Relaxed surfaces of Ti2W2NC3 (P63/mmc)

Miller indices refer to the conventional cell with roughly a = 3.0 Å, c = 20.9 Å. A slab's termination, or an adsorbate's site, needn't be the most stable one. Unless it was free, the lattice is the bulk crystal's, which may come from another functional.

A (10-10) slab (18 C, 6 N, 12 Ti and 12 W atoms), relaxed in RPBE:
48
Lattice="3.0105 0 0 0 20.9402 0 0 0 25.1687" pbc="T T F"
W 0 3.818 7.639
W 0 6.652 7.639
C 1.505 2.489 8.219
C 1.505 7.981 8.219
C 1.505 5.235 8.399
Ti 0 1.337 9.222
Ti 0 9.134 9.222
N 1.505 0.023 9.955
N 1.505 10.447 9.955
W 1.505 3.828 10.08
W 1.505 6.642 10.08
C 0 2.54 10.925
C 0 5.235 10.932
C 0 7.93 10.925
Ti 0 11.639 10.9
Ti 0 19.771 10.9
C 1.505 12.98 11.55
C 1.505 18.43 11.55
Ti 1.505 1.294 11.759
Ti 1.505 9.176 11.759
C 1.505 15.705 11.902
W 0 14.281 12.465
W 0 17.129 12.465
N 0 0 12.584
N 0 10.47 12.584
W 0 3.811 12.704
W 0 6.659 12.704
C 1.505 5.235 13.267
Ti 1.505 11.764 13.41
Ti 1.505 19.646 13.41
C 1.505 2.51 13.619
C 1.505 7.96 13.619
C 0 13.01 14.244
C 0 15.705 14.237
C 0 18.4 14.244
Ti 0 1.169 14.269
Ti 0 9.301 14.269
W 1.505 14.298 15.088
W 1.505 17.112 15.088
N 1.505 10.493 15.213
N 1.505 20.917 15.213
Ti 0 11.807 15.947
Ti 0 19.604 15.947
C 1.505 15.705 16.769
C 1.505 12.959 16.95
C 1.505 18.451 16.95
W 0 14.288 17.529
W 0 17.122 17.529

A (10-10) slab with N added as an adsorbate (36 C, 13 N, 24 Ti and 24 W atoms), relaxed in RPBE with the first 74 atoms held:
97
Lattice="6.021 0 0 0 20.9402 0 0 0 25.1687" pbc="T T F"
W 0 3.818 6.389
W 3.01 3.818 6.389
W 0 6.652 6.389
W 3.01 6.652 6.389
C 1.505 2.489 6.969
C 4.516 2.489 6.969
C 1.505 7.981 6.969
C 4.516 7.981 6.969
C 1.505 5.235 7.149
C 4.516 5.235 7.149
Ti 0 1.337 7.972
Ti 3.01 1.337 7.972
Ti 0 9.134 7.972
Ti 3.01 9.134 7.972
N 1.505 0.023 8.705
N 4.516 0.023 8.705
N 1.505 10.447 8.705
N 4.516 10.447 8.705
W 1.505 3.828 8.83
W 4.516 3.828 8.83
W 1.505 6.642 8.83
W 4.516 6.642 8.83
Ti 0 11.639 9.65
Ti 3.01 11.639 9.65
Ti 0 19.771 9.65
Ti 3.01 19.771 9.65
C 0 2.54 9.675
C 3.01 2.54 9.675
C 0 5.235 9.682
C 3.01 5.235 9.682
C 0 7.93 9.675
C 3.01 7.93 9.675
C 1.505 12.98 10.3
C 4.516 12.98 10.3
C 1.505 18.43 10.3
C 4.516 18.43 10.3
Ti 1.505 1.294 10.509
Ti 4.516 1.294 10.509
Ti 1.505 9.176 10.509
Ti 4.516 9.176 10.509
C 1.505 15.705 10.652
C 4.516 15.705 10.652
W 0 14.281 11.215
W 3.01 14.281 11.215
W 0 17.129 11.215
W 3.01 17.129 11.215
N 0 0 11.334
N 3.01 0 11.334
N 0 10.47 11.334
N 3.01 10.47 11.334
W 0 3.811 11.454
W 3.01 3.811 11.454
W 0 6.659 11.454
W 3.01 6.659 11.454
C 1.505 5.235 12.017
C 4.516 5.235 12.017
Ti 1.505 11.764 12.16
Ti 4.516 11.764 12.16
Ti 1.505 19.646 12.16
Ti 4.516 19.646 12.16
C 1.505 2.51 12.369
C 4.516 2.51 12.369
C 1.505 7.96 12.369
C 4.516 7.96 12.369
Ti 0 1.169 13.019
Ti 3.01 1.169 13.019
Ti 0 9.301 13.019
Ti 3.01 9.301 13.019
C 0 13.01 12.994
C 3.01 13.01 12.994
C 0 15.705 12.987
C 3.01 15.705 12.987
C 0 18.4 12.994
C 3.01 18.4 12.994
W 1.494 14.294 13.825
W 4.527 14.294 13.825
W 1.494 17.116 13.825
W 4.527 17.116 13.825
N 1.51 10.496 13.963
N 4.511 10.496 13.963
N 1.51 20.914 13.963
N 4.511 20.914 13.963
Ti 0 11.816 14.714
Ti 3.01 11.813 14.7
Ti 0 19.594 14.714
Ti 3.01 19.597 14.701
C 1.501 15.705 15.458
C 4.52 15.705 15.458
C 1.488 12.969 15.709
C 4.534 12.969 15.709
C 1.487 18.441 15.709
C 4.534 18.441 15.709
W 3.011 14.307 16.233
W 3.01 17.102 16.234
W 0 14.35 16.377
W 0 17.06 16.376
N 0 15.703 17.783

A (10-10) slab with N added as an adsorbate (36 C, 13 N, 24 Ti and 24 W atoms), relaxed in RPBE with the first 74 atoms held:
97
Lattice="6.021 0 0 0 20.9402 0 0 0 25.1687" pbc="T T F"
W 0 3.818 6.389
W 3.01 3.818 6.389
W 0 6.652 6.389
W 3.01 6.652 6.389
C 1.505 2.489 6.969
C 4.516 2.489 6.969
C 1.505 7.981 6.969
C 4.516 7.981 6.969
C 1.505 5.235 7.149
C 4.516 5.235 7.149
Ti 0 1.337 7.972
Ti 3.01 1.337 7.972
Ti 0 9.134 7.972
Ti 3.01 9.134 7.972
N 1.505 0.023 8.705
N 4.516 0.023 8.705
N 1.505 10.447 8.705
N 4.516 10.447 8.705
W 1.505 3.828 8.83
W 4.516 3.828 8.83
W 1.505 6.642 8.83
W 4.516 6.642 8.83
Ti 0 11.639 9.65
Ti 3.01 11.639 9.65
Ti 0 19.771 9.65
Ti 3.01 19.771 9.65
C 0 2.54 9.675
C 3.01 2.54 9.675
C 0 5.235 9.682
C 3.01 5.235 9.682
C 0 7.93 9.675
C 3.01 7.93 9.675
C 1.505 12.98 10.3
C 4.516 12.98 10.3
C 1.505 18.43 10.3
C 4.516 18.43 10.3
Ti 1.505 1.294 10.509
Ti 4.516 1.294 10.509
Ti 1.505 9.176 10.509
Ti 4.516 9.176 10.509
C 1.505 15.705 10.652
C 4.516 15.705 10.652
W 0 14.281 11.215
W 3.01 14.281 11.215
W 0 17.129 11.215
W 3.01 17.129 11.215
N 0 0 11.334
N 3.01 0 11.334
N 0 10.47 11.334
N 3.01 10.47 11.334
W 0 3.811 11.454
W 3.01 3.811 11.454
W 0 6.659 11.454
W 3.01 6.659 11.454
C 1.505 5.235 12.017
C 4.516 5.235 12.017
Ti 1.505 11.764 12.16
Ti 4.516 11.764 12.16
Ti 1.505 19.646 12.16
Ti 4.516 19.646 12.16
C 1.505 2.51 12.369
C 4.516 2.51 12.369
C 1.505 7.96 12.369
C 4.516 7.96 12.369
Ti 0 1.169 13.019
Ti 3.01 1.169 13.019
Ti 0 9.301 13.019
Ti 3.01 9.301 13.019
C 0 13.01 12.994
C 3.01 13.01 12.994
C 0 15.705 12.987
C 3.01 15.705 12.987
C 0 18.4 12.994
C 3.01 18.4 12.994
W 4.516 14.303 13.837
W 1.505 17.124 13.84
W 4.516 17.133 13.832
N 1.505 10.504 13.949
W 1.505 14.321 13.859
N 4.516 10.505 13.989
N 1.505 20.924 13.964
N 4.516 20.924 13.96
Ti 3.027 11.782 14.673
Ti 6.004 11.782 14.673
Ti 0 19.616 14.696
Ti 3.01 19.616 14.696
C 1.505 15.714 15.511
C 4.516 15.747 15.547
C 4.516 12.96 15.681
C 1.505 18.466 15.685
C 4.516 18.472 15.7
C 1.505 12.81 15.879
W 3.06 14.312 16.295
W 5.971 14.312 16.296
W 0 17.147 16.283
W 3.01 17.147 16.283
N 1.505 13.34 17.203
